Relaxed structures: amorphous Al0.5Ba0.5O1.07N0.12 on GaN

The learned potential PET-MAD made the insulator by melting and quenching. DFT then relaxed each cell, the stacks only partly.

A periodic stack with two interfaces, and hydrogen caps where the channel is cut (Al25Ba25Ga120H18N127O61), relaxed in r2SCAN:
376
Lattice="9.5674 5.5237 0 -9.5674 5.5237 0 0 0 51.4706" pbc="T T T"
Ga -9.555 5.523 -0.003
Ga 6.406 5.558 0
Ga -4.745 2.764 0.091
Ga 0.031 5.526 0.079
Ga 1.669 8.284 0.119
Ga -6.377 5.535 0.405
N 0.011 1.85 0.592
N 3.211 1.875 0.584
N -1.601 4.633 0.617
N 1.63 4.575 0.592
N 4.796 4.621 0.597
N -3.154 7.423 0.568
N -1.576 10.123 0.626
N -3.163 1.868 0.699
N -7.967 4.603 0.724
N -4.765 4.611 0.677
N 0.051 7.375 0.652
N 3.235 7.376 0.716
Ga -3.185 7.383 2.531
Ga -3.179 1.839 2.612
Ga 0.003 1.846 2.551
Ga 3.193 1.885 2.585
Ga -4.76 4.593 2.642
Ga -1.6 4.603 2.586
Ga 1.604 4.595 2.567
Ga 4.787 4.605 2.551
Ga -0.005 7.368 2.606
Ga 3.197 7.36 2.63
Ga -1.597 10.122 2.568
Ga 1.574 10.12 2.664
N 0 0 3.237
N -4.784 2.762 3.237
N -1.595 2.762 3.237
N 1.595 2.762 3.237
N 4.784 2.762 3.237
N -6.378 5.524 3.237
N -3.189 5.524 3.237
N 0 5.524 3.237
N 3.189 5.524 3.237
N 6.378 5.524 3.237
N -1.595 8.286 3.237
N 1.595 8.286 3.237
Ga 0 0 5.194
Ga -4.784 2.762 5.194
Ga -1.595 2.762 5.194
Ga 1.595 2.762 5.194
Ga 4.784 2.762 5.194
Ga -6.378 5.524 5.194
Ga -3.189 5.524 5.194
Ga 0 5.524 5.194
Ga 3.189 5.524 5.194
Ga 6.378 5.524 5.194
Ga -1.595 8.286 5.194
Ga 1.595 8.286 5.194
N -3.189 1.841 5.835
N 0 1.841 5.835
N 3.189 1.841 5.835
N -7.973 4.603 5.835
N -4.784 4.603 5.835
N -1.595 4.603 5.835
N 1.595 4.603 5.835
N 4.784 4.603 5.835
N 7.973 4.603 5.835
N -3.189 7.365 5.835
N 0 7.365 5.835
N 3.189 7.365 5.835
Ga -3.189 1.841 7.792
Ga 0 1.841 7.792
Ga 3.189 1.841 7.792
Ga -7.973 4.603 7.792
Ga -4.784 4.603 7.792
Ga -1.595 4.603 7.792
Ga 1.595 4.603 7.792
Ga 4.784 4.603 7.792
Ga 7.973 4.603 7.792
Ga -3.189 7.365 7.792
Ga 0 7.365 7.792
Ga 3.189 7.365 7.792
N 0 0 8.432
N -4.784 2.762 8.432
N -1.595 2.762 8.432
N 1.595 2.762 8.432
N 4.784 2.762 8.432
N -6.378 5.524 8.432
N -3.189 5.524 8.432
N 0 5.524 8.432
N 3.189 5.524 8.432
N 6.378 5.524 8.432
N -1.595 8.286 8.432
N 1.595 8.286 8.432
Ga 0 0 10.389
Ga -4.784 2.762 10.389
Ga -1.595 2.762 10.389
Ga 1.595 2.762 10.389
Ga 4.784 2.762 10.389
Ga -6.378 5.524 10.389
Ga -3.189 5.524 10.389
Ga 0 5.524 10.389
Ga 3.189 5.524 10.389
Ga 6.378 5.524 10.389
Ga -1.595 8.286 10.389
Ga 1.595 8.286 10.389
N -3.189 1.841 11.029
N 0 1.841 11.029
N 3.189 1.841 11.029
N -7.973 4.603 11.029
N -4.784 4.603 11.029
N -1.595 4.603 11.029
N 1.595 4.603 11.029
N 4.784 4.603 11.029
N 7.973 4.603 11.029
N -3.189 7.365 11.029
N 0 7.365 11.029
N 3.189 7.365 11.029
H -3.189 1.841 12.049
H 0 1.841 12.049
H 3.189 1.841 12.049
H -7.973 4.603 12.049
H -1.595 4.603 12.049
H 4.784 4.603 12.049
H -3.189 7.365 12.049
H 0 7.365 12.049
H 3.189 7.365 12.049
H -3.189 1.841 16.009
H 0 1.841 16.009
H 3.189 1.841 16.009
H -7.973 4.603 16.009
H -1.595 4.603 16.009
H 4.784 4.603 16.009
H -3.189 7.365 16.009
H 0 7.365 16.009
H 3.189 7.365 16.009
N -3.189 1.841 17.029
N 0 1.841 17.029
N 3.189 1.841 17.029
N -7.973 4.603 17.029
N -4.784 4.603 17.029
N -1.595 4.603 17.029
N 1.595 4.603 17.029
N 4.784 4.603 17.029
N 7.973 4.603 17.029
N -3.189 7.365 17.029
N 0 7.365 17.029
N 3.189 7.365 17.029
Ga 0 0 17.669
Ga -4.784 2.762 17.669
Ga -1.595 2.762 17.669
Ga 1.595 2.762 17.669
Ga 4.784 2.762 17.669
Ga -6.378 5.524 17.669
Ga -3.189 5.524 17.669
Ga 0 5.524 17.669
Ga 3.189 5.524 17.669
Ga 6.378 5.524 17.669
Ga -1.595 8.286 17.669
Ga 1.595 8.286 17.669
N 0 0 19.626
N -4.784 2.762 19.626
N -1.595 2.762 19.626
N 1.595 2.762 19.626
N 4.784 2.762 19.626
N -6.378 5.524 19.626
N -3.189 5.524 19.626
N 0 5.524 19.626
N 3.189 5.524 19.626
N 6.378 5.524 19.626
N -1.595 8.286 19.626
N 1.595 8.286 19.626
Ga -3.189 1.841 20.266
Ga 0 1.841 20.266
Ga 3.189 1.841 20.266
Ga -7.973 4.603 20.266
Ga -4.784 4.603 20.266
Ga -1.595 4.603 20.266
Ga 1.595 4.603 20.266
Ga 4.784 4.603 20.266
Ga 7.973 4.603 20.266
Ga -3.189 7.365 20.266
Ga 0 7.365 20.266
Ga 3.189 7.365 20.266
N -3.189 1.841 22.223
N 0 1.841 22.223
N 3.189 1.841 22.223
N -7.973 4.603 22.223
N -4.784 4.603 22.223
N -1.595 4.603 22.223
N 1.595 4.603 22.223
N 4.784 4.603 22.223
N 7.973 4.603 22.223
N -3.189 7.365 22.223
N 0 7.365 22.223
N 3.189 7.365 22.223
Ga 0 0 22.863
Ga -4.784 2.762 22.863
Ga -1.595 2.762 22.863
Ga 1.595 2.762 22.863
Ga 4.784 2.762 22.863
Ga -6.378 5.524 22.863
Ga -3.189 5.524 22.863
Ga 0 5.524 22.863
Ga 3.189 5.524 22.863
Ga 6.378 5.524 22.863
Ga -1.595 8.286 22.863
Ga 1.595 8.286 22.863
N 0 0 24.82
N -4.784 2.762 24.82
N -1.595 2.762 24.82
N 1.595 2.762 24.82
N 4.784 2.762 24.82
N -6.378 5.524 24.82
N -3.189 5.524 24.82
N 0 5.524 24.82
N 3.189 5.524 24.82
N 6.378 5.524 24.82
N -1.595 8.286 24.82
N 1.595 8.286 24.82
Ga -0.011 1.836 25.426
Ga -1.621 4.593 25.423
Ga 1.614 4.595 25.409
Ga -6.376 7.347 25.44
Ga -7.964 4.599 25.497
Ga -4.791 4.604 25.499
Ga 4.787 4.61 25.495
Ga 7.961 4.608 25.47
Ga -3.197 7.363 25.482
Ga 0.008 7.397 25.456
Ga 3.191 7.37 25.537
Ga 6.366 7.354 25.492
N -6.424 7.336 27.342
N -0.056 1.827 27.363
N -4.78 4.604 27.434
N -1.625 4.589 27.39
N 1.576 4.575 27.37
N 4.764 4.62 27.449
N 7.936 4.594 27.405
N 6.362 7.334 27.447
N -3.223 7.369 27.441
N 0.001 7.363 27.45
N 1.564 10.093 27.44
N 3.188 7.353 27.535
Ga -0.02 5.506 27.689
Ga 1.555 2.702 27.91
Ga -1.628 2.745 28.012
Ga 4.708 2.748 28.013
Ga -0.021 11.03 27.96
Ga -4.763 2.789 28.141
Ga -3.219 5.547 28.121
Ga 3.151 5.487 28.123
Ga -1.625 8.275 28.057
Ga -6.39 5.521 28.233
Ga 6.355 5.505 28.174
Ga 1.593 8.3 28.255
O -0.232 0.211 29.842
O 1.35 2.682 29.784
O 4.268 2.733 29.767
O -1.548 2.849 29.917
O 2.817 5.153 29.928
O -2.933 5.425 29.915
O -1.531 8.457 29.87
O -4.414 2.888 29.964
O 6.549 5.356 30.025
O 1.583 8.301 30.068
Al 2.831 3.458 30.458
Al -1.501 10.1 30.489
Al -0.109 1.956 30.564
Al -3.016 3.812 30.564
Ba 3.446 7.113 31.466
Ba -7.743 5.071 31.567
Ba -3.795 8.201 31.767
Ba -0.214 7.248 31.9
O 2.999 3.054 32.115
O -1.403 9.782 32.208
N 0.055 1.584 32.279
O -3.049 3.744 32.299
Ba 6.834 6.581 32.647
O 1.733 8.566 33.151
O -2.464 6.571 33.292
O -0.516 4.516 33.401
Al -2.28 4.836 33.465
Al 0.115 2.834 33.566
N 4.083 5.372 33.566
Al 3.031 3.824 33.666
N 4.763 3.991 34.28
O 1.623 3.208 34.566
O -1.03 2.098 34.786
O 5.585 7.326 34.948
Ba -0.292 10.433 34.877
O -2.76 4.364 35.134
Ba 3.092 8.307 35.218
Al 4.954 5.609 35.356
Al -2.551 2.614 35.521
Ba -3.245 7.85 35.463
Ba -0.225 4.672 36.119
O 6.512 5.151 36.125
O -7.786 4.748 36.38
O 3.613 5.935 36.471
Ba 2.289 1.674 36.903
O -1.233 8.899 36.898
O -2.193 2.773 37.218
O -4.813 6.864 37.321
Al 7.269 4.623 37.592
O 1.102 5.932 37.936
Ba -4.06 4.25 38.005
Al 2.942 6.063 38.076
O 0.322 2.972 38.398
Ba 0.753 8.648 38.402
O 8.247 5.793 38.532
Al -1.355 2.091 38.627
O 6.017 3.786 38.665
O -2.575 6.371 38.733
Al -3.916 7.509 38.669
O 3.383 7.684 38.713
Al 1.083 4.482 39.09
N 2.935 4.609 39.28
Al 4.509 3.961 39.909
N -2.401 2.605 40.061
Al -1.518 6.29 40.106
O -4.909 7.709 40.125
O -0.251 4.952 40.201
O -0.82 7.815 40.59
Ba 4.798 7.334 40.834
Al -1.505 3.788 41.099
Ba 7.742 4.703 41.16
O 5.203 4.859 41.262
O -2.399 5.366 41.389
Ba -4.435 6.648 42.425
O -0.704 3.291 42.559
Ba -0.076 6.195 42.771
O -6.499 6.043 43.673
Ba 1.241 2.237 43.787
O 8.024 5.017 43.831
O -2.447 7.697 43.833
Ba 4.193 5.043 43.958
O 1.542 4.867 44.306
N 4.721 7.426 44.52
Al -1.299 8.962 44.453
Ba -2.287 2.313 44.577
O 0.399 8.313 44.581
Ba 2.956 9.335 45.003
O -1.352 5.391 45.085
Al -2.452 6.758 45.377
Al 0.316 4.92 45.566
O -1.576 8.17 46.146
O 0.302 3.317 46.274
Al 0.204 7.866 46.329
O 4.627 5.119 46.435
Al 4.863 6.924 46.373
O -3.723 6.334 46.459
O 0.563 6.209 46.79
N -3.063 1.885 47.153
O 3.467 7.652 47.273
O 0.685 9.217 47.318
Ba 2.551 4.404 47.827
Ba 6.45 3.986 47.923
Ba -0.23 1.465 47.967
Ba -1.798 4.929 48.004
Ba -5.391 6.24 48.351
Al -3.252 1.912 48.947
Al 3.267 7.557 48.982
Al 0.405 9.146 49.031
O 1.539 2.645 49.458
O 4.7 2.879 49.468
O -1.841 2.807 49.628
O -3.491 5.575 49.638
O -1.068 8.322 49.567
O 6.498 5.828 49.675
O 3.057 5.953 49.669
O 4.802 8.163 49.691
O 1.905 8.457 49.725
O 0.323 10.76 49.693
Ga 1.59 2.742 51.259
Ga 4.816 2.812 51.284
Ga -3.198 5.575 51.405
Ga 3.212 5.557 51.447
Ga -1.525 8.296 51.363
Ga -1.595 2.779 51.45
